Relaxed point defects in LaMgGeSi (I41/amd)

Each is one defect in a periodic cell, named by the atoms that it adds and removes. Nearby atoms may have rearranged, and its site needn't be the most stable one. Unless it was free, the lattice is the bulk crystal's, which may come from another functional.

One interstitial Ne atom (Ge16La16Mg16NeSi16), relaxed in r2SCAN with the lattice free:
65
Lattice="-0.0035 8.7313 0.0024 -8.7279 -8.7278 -0.0001 -19.6444 -15.2668 18.6653" pbc="T T T"
Si -8.72 -5.457 0.494
Si -8.721 -1.087 0.495
Si -4.37 -1.09 0.494
Si -4.371 3.274 0.495
La -6.549 -3.274 1.732
La -2.185 1.092 1.739
La -2.187 5.455 1.674
La -6.549 1.093 1.761
Ge -8.755 -5.432 2.894
Ge -8.759 -1.111 2.896
Ge -4.343 -1.114 2.894
Ge -4.343 3.299 2.896
Mg -13.489 -11.999 4.657
Mg -10.913 -9.423 4.658
Mg -13.211 -7.635 4.656
Mg -10.914 -5.847 4.659
Ne -10.913 -3.268 4.655
Mg -8.337 -3.271 4.657
Mg -6.551 -0.973 4.659
Mg -8.619 1.094 4.658
Mg -6.552 3.162 4.661
Ge -13.074 -9.841 6.421
Ge -13.074 -5.426 6.421
Ge -8.756 -5.429 6.421
Ge -8.756 -1.113 6.421
La -15.278 -11.999 7.576
La -15.28 -7.631 7.556
La -10.916 -7.635 7.583
La -10.918 -3.269 7.643
Si -17.46 -14.183 8.821
Si -17.461 -9.803 8.822
Si -13.099 -9.806 8.821
Si -13.099 -5.453 8.822
Si -15.279 -9.816 9.828
Si -15.281 -5.45 9.829
Si -10.914 -5.445 9.84
Si -10.918 -1.094 9.839
La -17.463 -11.994 11.113
La -17.461 -7.627 11.112
La -13.094 -7.629 11.112
La -13.094 -3.265 11.112
Ge -19.642 -14.179 12.223
Ge -19.645 -9.805 12.221
Ge -15.278 -9.81 12.212
Ge -15.28 -5.447 12.215
Mg -21.824 -18.539 13.993
Mg -19.641 -16.357 13.988
Mg -21.825 -14.176 13.998
Mg -17.459 -14.178 13.994
Mg -19.642 -11.993 13.987
Mg -15.279 -11.994 13.982
Mg -17.46 -9.81 13.992
Mg -15.281 -7.628 13.986
Ge -24.01 -18.539 15.757
Ge -24.009 -14.174 15.768
Ge -19.641 -14.175 15.768
Ge -19.64 -9.811 15.761
La -26.187 -20.719 16.868
La -26.189 -16.355 16.87
La -21.825 -16.36 16.867
La -21.827 -11.988 16.87
Si -24.003 -18.539 18.14
Si -19.656 -9.811 18.143
Si -24.011 -14.174 18.154
Si -19.647 -14.176 18.152
